Relaxed surfaces of Mg4Ir7As6 (Im-3m)

Miller indices refer to the conventional cell with roughly a = 8.1 Å. A slab's termination, or an adsorbate's site, needn't be the most stable one. Unless it was free, the lattice is the bulk crystal's, which may come from another functional.

A (111) slab (48 As, 56 Ir and 32 Mg atoms), relaxed in RPBE with the first 95 atoms held:
136
Lattice="11.6356 0 0 0 20.1534 0 0 0 23.8204" pbc="T T F"
Ir 0 20.15 6.505
Mg 5.818 3.359 6.707
As 1.896 5.628 6.701
As 9.739 5.628 6.701
As 0 8.923 6.698
Mg 0 13.433 6.718
As 3.924 15.694 6.706
As 7.712 15.694 6.706
As 5.818 18.967 6.713
Ir 4.437 0.78 7.231
Ir 7.198 0.78 7.231
Mg 0 3.32 7.18
Ir 2.906 3.45 7.233
Ir 8.73 3.45 7.233
Ir 4.292 5.84 7.238
Ir 7.343 5.84 7.238
As 5.818 7.876 7.235
Mg 2.865 8.373 7.222
Mg 8.771 8.373 7.222
Ir 1.389 10.878 7.24
Ir 10.247 10.878 7.24
As 3.919 11.177 7.238
As 7.717 11.177 7.238
Ir 2.916 13.515 7.239
Mg 5.818 13.479 7.22
Ir 8.719 13.515 7.239
Ir 1.538 15.915 7.234
Ir 10.098 15.915 7.234
Mg 2.865 18.497 7.177
Mg 8.77 18.497 7.177
As 1.948 1.124 7.257
As 9.688 1.124 7.257
As 0 17.903 7.258
Ir 0 6.722 8.268
Ir 5.818 16.787 8.271
As 3.99 2.304 9.168
As 7.646 2.304 9.168
As 5.818 5.469 9.168
As 1.828 12.38 9.168
As 9.808 12.38 9.168
As 0 15.546 9.168
Mg 0 0 9.473
Ir 2.909 0 9.473
Mg 5.818 0 9.473
Ir 8.727 0 9.473
Ir 1.454 2.519 9.473
Ir 10.181 2.519 9.473
Mg 2.909 5.038 9.473
Mg 8.727 5.038 9.473
Ir 4.363 7.558 9.473
Ir 7.272 7.558 9.473
Mg 0 10.077 9.473
Ir 2.909 10.077 9.473
Mg 5.818 10.077 9.473
Ir 8.727 10.077 9.473
Ir 4.363 12.596 9.473
Ir 7.272 12.596 9.473
Mg 2.909 15.115 9.473
Mg 8.727 15.115 9.473
Ir 1.454 17.634 9.473
Ir 10.181 17.634 9.473
As 0 4.607 9.777
As 1.828 7.773 9.777
As 9.808 7.773 9.777
As 5.818 14.684 9.777
As 3.99 17.85 9.777
As 7.646 17.85 9.777
Ir 5.818 3.359 10.66
Ir 0 13.436 10.66
As 0 2.111 11.543
As 3.99 9.021 11.543
As 7.646 9.021 11.543
As 5.818 12.187 11.543
As 1.828 19.098 11.543
As 9.808 19.098 11.543
Mg 2.909 1.679 11.848
Mg 8.727 1.679 11.848
Ir 1.454 4.199 11.848
Ir 10.181 4.199 11.848
Mg 0 6.718 11.848
Ir 2.909 6.718 11.848
Mg 5.818 6.718 11.848
Ir 8.727 6.718 11.848
Ir 1.454 9.237 11.848
Ir 10.181 9.237 11.848
Mg 2.909 11.756 11.848
Mg 8.727 11.756 11.848
Ir 4.363 14.275 11.848
Ir 7.272 14.275 11.848
Mg 0 16.794 11.848
Ir 2.909 16.794 11.848
Mg 5.818 16.794 11.848
Ir 8.727 16.794 11.848
Ir 4.363 19.314 11.848
Ir 7.272 19.314 11.848
As 5.818 1.264 12.167
As 3.993 4.413 12.173
As 7.642 4.413 12.173
As 0 11.325 12.174
As 1.816 14.484 12.169
As 9.82 14.484 12.169
Ir 0 0.005 13.05
Ir 5.818 10.074 13.051
Ir 4.276 0.879 14.089
Ir 7.36 0.879 14.089
Mg 0 3.325 14.103
Ir 2.895 3.276 14.088
Ir 8.74 3.276 14.088
As 1.897 5.618 14.087
As 9.739 5.618 14.087
Ir 4.428 5.924 14.087
Ir 7.208 5.924 14.087
Mg 2.943 8.415 14.101
Mg 8.693 8.415 14.101
As 0 8.915 14.091
Ir 1.531 10.95 14.09
Ir 10.105 10.95 14.09
Ir 2.916 13.342 14.092
Ir 8.72 13.342 14.092
Mg 5.818 13.488 14.14
As 3.869 15.671 14.064
As 7.767 15.671 14.064
Ir 1.378 16.018 14.093
Ir 10.257 16.018 14.093
Mg 2.962 18.446 14.143
Mg 8.673 18.446 14.143
As 5.818 19.045 14.061
As 1.891 1.097 14.616
As 9.745 1.097 14.616
Mg 5.818 3.365 14.618
As 5.818 7.877 14.625
As 3.926 11.165 14.62
As 7.709 11.165 14.62
Mg 0 13.432 14.629
As 0 17.984 14.609
Ir 5.818 16.798 14.815

A (111) slab with C added as an adsorbate (48 As, 1 C, 56 Ir and 32 Mg atoms), relaxed in RPBE with the first 95 atoms held:
137
Lattice="11.6356 0 0 0 20.1534 0 0 0 23.8204" pbc="T T F"
Ir 0 20.15 6.505
Mg 5.818 3.359 6.707
As 1.896 5.628 6.701
As 9.739 5.628 6.701
As 0 8.923 6.698
Mg 0 13.433 6.718
As 3.924 15.694 6.706
As 7.712 15.694 6.706
As 5.818 18.967 6.713
Ir 4.437 0.78 7.231
Ir 7.198 0.78 7.231
Mg 0 3.32 7.18
Ir 2.906 3.45 7.233
Ir 8.73 3.45 7.233
Ir 4.292 5.84 7.238
Ir 7.343 5.84 7.238
As 5.818 7.876 7.235
Mg 2.865 8.373 7.222
Mg 8.771 8.373 7.222
Ir 1.389 10.878 7.24
Ir 10.247 10.878 7.24
As 3.919 11.177 7.238
As 7.717 11.177 7.238
Ir 2.916 13.515 7.239
Mg 5.818 13.479 7.22
Ir 8.719 13.515 7.239
Ir 1.538 15.915 7.234
Ir 10.098 15.915 7.234
Mg 2.865 18.497 7.177
Mg 8.77 18.497 7.177
As 1.948 1.124 7.257
As 9.688 1.124 7.257
As 0 17.903 7.258
Ir 0 6.722 8.268
Ir 5.818 16.787 8.271
As 3.99 2.304 9.168
As 7.646 2.304 9.168
As 5.818 5.469 9.168
As 1.828 12.38 9.168
As 9.808 12.38 9.168
As 0 15.546 9.168
Mg 0 0 9.473
Ir 2.909 0 9.473
Mg 5.818 0 9.473
Ir 8.727 0 9.473
Ir 1.454 2.519 9.473
Ir 10.181 2.519 9.473
Mg 2.909 5.038 9.473
Mg 8.727 5.038 9.473
Ir 4.363 7.558 9.473
Ir 7.272 7.558 9.473
Mg 0 10.077 9.473
Ir 2.909 10.077 9.473
Mg 5.818 10.077 9.473
Ir 8.727 10.077 9.473
Ir 4.363 12.596 9.473
Ir 7.272 12.596 9.473
Mg 2.909 15.115 9.473
Mg 8.727 15.115 9.473
Ir 1.454 17.634 9.473
Ir 10.181 17.634 9.473
As 0 4.607 9.777
As 1.828 7.773 9.777
As 9.808 7.773 9.777
As 5.818 14.684 9.777
As 3.99 17.85 9.777
As 7.646 17.85 9.777
Ir 5.818 3.359 10.66
Ir 0 13.436 10.66
As 0 2.111 11.543
As 3.99 9.021 11.543
As 7.646 9.021 11.543
As 5.818 12.187 11.543
As 1.828 19.098 11.543
As 9.808 19.098 11.543
Mg 2.909 1.679 11.848
Mg 8.727 1.679 11.848
Ir 1.454 4.199 11.848
Ir 10.181 4.199 11.848
Mg 0 6.718 11.848
Ir 2.909 6.718 11.848
Mg 5.818 6.718 11.848
Ir 8.727 6.718 11.848
Ir 1.454 9.237 11.848
Ir 10.181 9.237 11.848
Mg 2.909 11.756 11.848
Mg 8.727 11.756 11.848
Ir 4.363 14.275 11.848
Ir 7.272 14.275 11.848
Mg 0 16.794 11.848
Ir 2.909 16.794 11.848
Mg 5.818 16.794 11.848
Ir 8.727 16.794 11.848
Ir 4.363 19.314 11.848
Ir 7.272 19.314 11.848
As 3.954 4.433 12.118
As 5.816 1.269 12.16
As 7.64 4.414 12.161
As 11.632 11.327 12.17
As 1.816 14.485 12.17
As 9.818 14.483 12.17
Ir 11.633 0.027 13.041
Ir 5.795 10.064 13.045
As 1.66 5.752 13.921
Ir 4.222 0.928 14.057
Ir 7.345 0.874 14.09
Ir 8.732 3.277 14.088
Mg 11.601 3.281 14.108
As 9.651 5.63 14.112
Ir 7.127 5.941 14.06
Mg 8.679 8.423 14.093
Mg 2.966 8.47 14.108
As 11.627 8.932 14.098
Ir 1.524 10.964 14.087
Ir 10.091 10.954 14.087
Ir 8.713 13.343 14.094
Ir 2.916 13.357 14.097
Mg 5.814 13.502 14.141
As 3.871 15.693 14.059
As 7.758 15.669 14.066
Ir 1.373 16.028 14.09
Ir 10.25 16.017 14.093
Mg 2.933 18.459 14.14
As 5.766 19.086 14.076
Mg 8.62 18.424 14.15
Ir 2.929 3.421 14.288
Ir 4.316 5.811 14.282
As 9.733 1.084 14.602
As 3.921 11.18 14.623
As 7.694 11.167 14.613
Mg 11.63 13.439 14.629
As 11.62 17.993 14.599
As 1.878 1.088 14.679
Mg 5.936 3.289 14.698
As 5.807 7.885 14.695
Ir 5.826 16.829 14.803
C 3.892 4.461 15.532

A (111) slab with C added as an adsorbate (48 As, 1 C, 56 Ir and 32 Mg atoms), relaxed in RPBE with the first 95 atoms held:
137
Lattice="11.6356 0 0 0 20.1534 0 0 0 23.8204" pbc="T T F"
Ir 0 20.15 6.505
Mg 5.818 3.359 6.707
As 1.896 5.628 6.701
As 9.739 5.628 6.701
As 0 8.923 6.698
Mg 0 13.433 6.718
As 3.924 15.694 6.706
As 7.712 15.694 6.706
As 5.818 18.967 6.713
Ir 4.437 0.78 7.231
Ir 7.198 0.78 7.231
Mg 0 3.32 7.18
Ir 2.906 3.45 7.233
Ir 8.73 3.45 7.233
Ir 4.292 5.84 7.238
Ir 7.343 5.84 7.238
As 5.818 7.876 7.235
Mg 2.865 8.373 7.222
Mg 8.771 8.373 7.222
Ir 1.389 10.878 7.24
Ir 10.247 10.878 7.24
As 3.919 11.177 7.238
As 7.717 11.177 7.238
Ir 2.916 13.515 7.239
Mg 5.818 13.479 7.22
Ir 8.719 13.515 7.239
Ir 1.538 15.915 7.234
Ir 10.098 15.915 7.234
Mg 2.865 18.497 7.177
Mg 8.77 18.497 7.177
As 1.948 1.124 7.257
As 9.688 1.124 7.257
As 0 17.903 7.258
Ir 0 6.722 8.268
Ir 5.818 16.787 8.271
As 3.99 2.304 9.168
As 7.646 2.304 9.168
As 5.818 5.469 9.168
As 1.828 12.38 9.168
As 9.808 12.38 9.168
As 0 15.546 9.168
Mg 0 0 9.473
Ir 2.909 0 9.473
Mg 5.818 0 9.473
Ir 8.727 0 9.473
Ir 1.454 2.519 9.473
Ir 10.181 2.519 9.473
Mg 2.909 5.038 9.473
Mg 8.727 5.038 9.473
Ir 4.363 7.558 9.473
Ir 7.272 7.558 9.473
Mg 0 10.077 9.473
Ir 2.909 10.077 9.473
Mg 5.818 10.077 9.473
Ir 8.727 10.077 9.473
Ir 4.363 12.596 9.473
Ir 7.272 12.596 9.473
Mg 2.909 15.115 9.473
Mg 8.727 15.115 9.473
Ir 1.454 17.634 9.473
Ir 10.181 17.634 9.473
As 0 4.607 9.777
As 1.828 7.773 9.777
As 9.808 7.773 9.777
As 5.818 14.684 9.777
As 3.99 17.85 9.777
As 7.646 17.85 9.777
Ir 5.818 3.359 10.66
Ir 0 13.436 10.66
As 0 2.111 11.543
As 3.99 9.021 11.543
As 7.646 9.021 11.543
As 5.818 12.187 11.543
As 1.828 19.098 11.543
As 9.808 19.098 11.543
Mg 2.909 1.679 11.848
Mg 8.727 1.679 11.848
Ir 1.454 4.199 11.848
Ir 10.181 4.199 11.848
Mg 0 6.718 11.848
Ir 2.909 6.718 11.848
Mg 5.818 6.718 11.848
Ir 8.727 6.718 11.848
Ir 1.454 9.237 11.848
Ir 10.181 9.237 11.848
Mg 2.909 11.756 11.848
Mg 8.727 11.756 11.848
Ir 4.363 14.275 11.848
Ir 7.272 14.275 11.848
Mg 0 16.794 11.848
Ir 2.909 16.794 11.848
Mg 5.818 16.794 11.848
Ir 8.727 16.794 11.848
Ir 4.363 19.314 11.848
Ir 7.272 19.314 11.848
As 5.818 1.252 12.168
As 3.975 4.41 12.158
As 7.66 4.41 12.158
As 0 11.326 12.172
As 1.816 14.483 12.167
As 9.819 14.483 12.167
Ir 5.818 10.073 13.007
Ir 0 0.015 13.051
Ir 4.27 0.857 14.097
Ir 7.366 0.857 14.097
Mg 0 3.285 14.096
Ir 2.892 3.279 14.09
Ir 8.744 3.279 14.09
As 1.828 5.618 14.077
As 9.808 5.618 14.077
Mg 2.953 8.433 14.114
Mg 8.682 8.433 14.114
As 0 8.92 14.094
Ir 1.526 10.955 14.089
Ir 10.109 10.955 14.089
Ir 2.91 13.346 14.092
Ir 8.726 13.346 14.092
Mg 5.818 13.497 14.141
As 3.866 15.672 14.061
As 7.769 15.672 14.061
Ir 1.378 16.018 14.092
Ir 10.258 16.018 14.092
Mg 2.957 18.437 14.142
Mg 8.679 18.437 14.142
As 5.818 19.03 14.067
Ir 4.365 5.898 14.177
Ir 7.271 5.898 14.177
As 1.892 1.095 14.61
As 9.744 1.095 14.61
As 3.928 11.17 14.61
As 7.708 11.17 14.61
Mg 0 13.437 14.629
As 0 17.985 14.61
Mg 5.818 3.145 14.722
As 5.818 8.116 14.738
Ir 5.818 16.782 14.825
C 5.818 5.492 15.287

A (111) slab with C added as an adsorbate (48 As, 1 C, 56 Ir and 32 Mg atoms), relaxed in RPBE with the first 95 atoms held:
137
Lattice="11.6356 0 0 0 20.1534 0 0 0 23.8204" pbc="T T F"
Ir 0 20.15 6.505
Mg 5.818 3.359 6.707
As 1.896 5.628 6.701
As 9.739 5.628 6.701
As 0 8.923 6.698
Mg 0 13.433 6.718
As 3.924 15.694 6.706
As 7.712 15.694 6.706
As 5.818 18.967 6.713
Ir 4.437 0.78 7.231
Ir 7.198 0.78 7.231
Mg 0 3.32 7.18
Ir 2.906 3.45 7.233
Ir 8.73 3.45 7.233
Ir 4.292 5.84 7.238
Ir 7.343 5.84 7.238
As 5.818 7.876 7.235
Mg 2.865 8.373 7.222
Mg 8.771 8.373 7.222
Ir 1.389 10.878 7.24
Ir 10.247 10.878 7.24
As 3.919 11.177 7.238
As 7.717 11.177 7.238
Ir 2.916 13.515 7.239
Mg 5.818 13.479 7.22
Ir 8.719 13.515 7.239
Ir 1.538 15.915 7.234
Ir 10.098 15.915 7.234
Mg 2.865 18.497 7.177
Mg 8.77 18.497 7.177
As 1.948 1.124 7.257
As 9.688 1.124 7.257
As 0 17.903 7.258
Ir 0 6.722 8.268
Ir 5.818 16.787 8.271
As 3.99 2.304 9.168
As 7.646 2.304 9.168
As 5.818 5.469 9.168
As 1.828 12.38 9.168
As 9.808 12.38 9.168
As 0 15.546 9.168
Mg 0 0 9.473
Ir 2.909 0 9.473
Mg 5.818 0 9.473
Ir 8.727 0 9.473
Ir 1.454 2.519 9.473
Ir 10.181 2.519 9.473
Mg 2.909 5.038 9.473
Mg 8.727 5.038 9.473
Ir 4.363 7.558 9.473
Ir 7.272 7.558 9.473
Mg 0 10.077 9.473
Ir 2.909 10.077 9.473
Mg 5.818 10.077 9.473
Ir 8.727 10.077 9.473
Ir 4.363 12.596 9.473
Ir 7.272 12.596 9.473
Mg 2.909 15.115 9.473
Mg 8.727 15.115 9.473
Ir 1.454 17.634 9.473
Ir 10.181 17.634 9.473
As 0 4.607 9.777
As 1.828 7.773 9.777
As 9.808 7.773 9.777
As 5.818 14.684 9.777
As 3.99 17.85 9.777
As 7.646 17.85 9.777
Ir 5.818 3.359 10.66
Ir 0 13.436 10.66
As 0 2.111 11.543
As 3.99 9.021 11.543
As 7.646 9.021 11.543
As 5.818 12.187 11.543
As 1.828 19.098 11.543
As 9.808 19.098 11.543
Mg 2.909 1.679 11.848
Mg 8.727 1.679 11.848
Ir 1.454 4.199 11.848
Ir 10.181 4.199 11.848
Mg 0 6.718 11.848
Ir 2.909 6.718 11.848
Mg 5.818 6.718 11.848
Ir 8.727 6.718 11.848
Ir 1.454 9.237 11.848
Ir 10.181 9.237 11.848
Mg 2.909 11.756 11.848
Mg 8.727 11.756 11.848
Ir 4.363 14.275 11.848
Ir 7.272 14.275 11.848
Mg 0 16.794 11.848
Ir 2.909 16.794 11.848
Mg 5.818 16.794 11.848
Ir 8.727 16.794 11.848
Ir 4.363 19.314 11.848
Ir 7.272 19.314 11.848
As 5.818 1.264 12.174
As 3.994 4.411 12.172
As 7.642 4.411 12.172
As 0 11.329 12.173
As 1.814 14.484 12.175
As 9.822 14.484 12.175
Ir 0 0.003 13.055
Ir 5.818 10.075 13.059
Ir 4.261 0.87 14.103
Ir 7.374 0.87 14.103
Mg 0 3.345 14.103
Ir 2.9 3.279 14.086
Ir 8.735 3.279 14.086
As 1.896 5.626 14.083
As 9.74 5.626 14.083
Ir 4.428 5.923 14.088
Ir 7.207 5.923 14.088
Mg 2.937 8.408 14.101
Mg 8.699 8.408 14.101
As 0 8.903 14.079
Ir 1.529 10.951 14.087
Ir 10.106 10.951 14.087
Ir 2.93 13.333 14.105
Ir 8.705 13.333 14.105
Mg 5.818 13.439 14.142
As 3.857 15.66 14.055
As 7.778 15.66 14.055
Ir 1.377 16.029 14.103
Ir 10.259 16.029 14.103
Mg 2.929 18.467 14.146
Mg 8.707 18.467 14.146
As 5.818 19.065 14.058
As 1.886 1.108 14.616
As 9.75 1.107 14.616
Mg 5.818 3.36 14.617
As 5.818 7.874 14.626
As 3.919 11.156 14.617
As 7.717 11.156 14.617
Mg 0 13.434 14.627
As 0 17.984 14.61
Ir 5.817 16.799 15.119
C 5.817 16.8 16.816

A (211) slab with C added as an adsorbate (18 As, 1 C, 21 Ir and 12 Mg atoms), relaxed in RPBE with the first 33 atoms held:
52
Lattice="7.1253 0 0 0 11.6356 0 0 0 24.3967" pbc="T T F"
Mg 5.831 2.596 6.135
As 6.408 11.47 6.24
As 1.457 3.939 6.503
As 1.431 7.761 6.556
Ir 1.154 1.555 6.957
Ir 1.242 10.147 7.047
Mg 3.612 0.035 7.185
Ir 3.526 3.023 7.527
Mg 3.314 5.845 7.617
Ir 3.425 8.65 7.675
Ir 0.151 5.82 7.754
Ir 5.886 10.209 8.416
Ir 5.895 1.402 8.52
As 5.613 7.665 8.467
As 5.605 4.051 8.589
As 0.889 0.047 8.898
Mg 1.108 3.039 9.253
Mg 1.106 8.638 9.301
As 1.481 5.832 9.775
As 3.847 1.832 9.853
As 3.88 9.842 9.87
Ir 3.562 4.359 10.094
Ir 3.632 7.27 10.126
Ir 2.375 0.015 10.948
Ir 5.938 2.934 10.948
Mg 5.938 5.87 10.948
Ir 5.938 8.769 10.948
Mg 5.938 11.616 10.948
Ir 1.188 4.359 11.802
Ir 1.119 7.27 11.77
As 0.903 1.832 12.044
As 0.871 9.842 12.026
As 3.269 5.832 12.121
Mg 3.639 8.64 12.594
Mg 3.641 3.094 12.771
As 3.859 0.045 13.024
Ir 5.925 1.443 13.347
As 6.282 4.063 13.307
As 6.261 7.681 13.414
Ir 5.981 10.235 13.471
Ir 4.638 5.825 14.112
Ir 1.322 8.591 14.231
Mg 1.448 5.808 14.302
Ir 1.223 2.999 14.393
Ir 3.517 10.093 14.876
Mg 1.027 11.281 14.946
Ir 3.549 1.508 15.086
As 3.331 7.719 15.329
As 3.376 4.093 15.568
C 1.729 1.678 15.694
As 5.427 11.427 15.699
Mg 6.076 2.515 15.804

A (211) slab with C added as an adsorbate (18 As, 1 C, 21 Ir and 12 Mg atoms), relaxed in RPBE with the first 33 atoms held:
52
Lattice="7.1253 0 0 0 11.6356 0 0 0 24.3967" pbc="T T F"
Mg 5.831 2.596 6.135
As 6.408 11.47 6.24
As 1.457 3.939 6.503
As 1.431 7.761 6.556
Ir 1.154 1.555 6.957
Ir 1.242 10.147 7.047
Mg 3.612 0.035 7.185
Ir 3.526 3.023 7.527
Mg 3.314 5.845 7.617
Ir 3.425 8.65 7.675
Ir 0.151 5.82 7.754
Ir 5.886 10.209 8.416
Ir 5.895 1.402 8.52
As 5.613 7.665 8.467
As 5.605 4.051 8.589
As 0.889 0.047 8.898
Mg 1.108 3.039 9.253
Mg 1.106 8.638 9.301
As 1.481 5.832 9.775
As 3.847 1.832 9.853
As 3.88 9.842 9.87
Ir 3.562 4.359 10.094
Ir 3.632 7.27 10.126
Ir 2.375 0.015 10.948
Ir 5.938 2.934 10.948
Mg 5.938 5.87 10.948
Ir 5.938 8.769 10.948
Mg 5.938 11.616 10.948
Ir 1.188 4.359 11.802
Ir 1.119 7.27 11.77
As 0.903 1.832 12.044
As 0.871 9.842 12.026
As 3.269 5.832 12.121
Mg 3.632 3.067 12.646
Mg 3.668 8.652 12.587
As 3.79 0.078 13.07
As 6.258 4.044 13.299
Ir 5.957 1.372 13.424
As 6.294 7.65 13.445
Ir 6.082 10.197 13.551
Ir 4.607 5.815 14.142
Ir 1.378 8.642 14.216
Mg 1.411 5.837 14.261
Ir 1.193 3.011 14.356
Mg 1.257 0.019 14.834
Ir 3.57 10.135 14.928
C 6.1 11.602 14.916
Ir 3.545 1.646 15.008
As 3.346 7.748 15.335
As 3.244 4.012 15.439
Mg 6.082 2.534 15.825
As 4.832 0.007 16.425

A (211) slab (18 As, 21 Ir and 12 Mg atoms), relaxed in RPBE with the first 33 atoms held:
51
Lattice="7.1253 0 0 0 11.6356 0 0 0 24.3967" pbc="T T F"
Mg 5.831 2.596 6.135
As 6.408 11.47 6.24
As 1.457 3.939 6.503
As 1.431 7.761 6.556
Ir 1.154 1.555 6.957
Ir 1.242 10.147 7.047
Mg 3.612 0.035 7.185
Ir 3.526 3.023 7.527
Mg 3.314 5.845 7.617
Ir 3.425 8.65 7.675
Ir 0.151 5.82 7.754
Ir 5.886 10.209 8.416
Ir 5.895 1.402 8.52
As 5.613 7.665 8.467
As 5.605 4.051 8.589
As 0.889 0.047 8.898
Mg 1.108 3.039 9.253
Mg 1.106 8.638 9.301
As 1.481 5.832 9.775
As 3.847 1.832 9.853
As 3.88 9.842 9.87
Ir 3.562 4.359 10.094
Ir 3.632 7.27 10.126
Ir 2.375 0.015 10.948
Ir 5.938 2.934 10.948
Mg 5.938 5.87 10.948
Ir 5.938 8.769 10.948
Mg 5.938 11.616 10.948
Ir 1.188 4.359 11.802
Ir 1.119 7.27 11.77
As 0.903 1.832 12.044
As 0.871 9.842 12.026
As 3.269 5.832 12.121
Mg 3.643 3.039 12.643
Mg 3.647 8.634 12.601
As 3.862 0.045 13.001
As 6.27 4.05 13.308
Ir 5.981 1.404 13.378
As 6.264 7.664 13.431
Ir 5.99 10.208 13.479
Ir 4.596 5.822 14.144
Ir 1.328 8.651 14.22
Mg 1.437 5.846 14.281
Ir 1.226 3.022 14.37
Mg 1.142 0.038 14.714
Ir 3.6 1.558 14.94
Ir 3.512 10.148 14.854
As 3.32 7.764 15.345
As 3.294 3.939 15.394
As 5.475 11.474 15.654
Mg 6.047 2.596 15.764
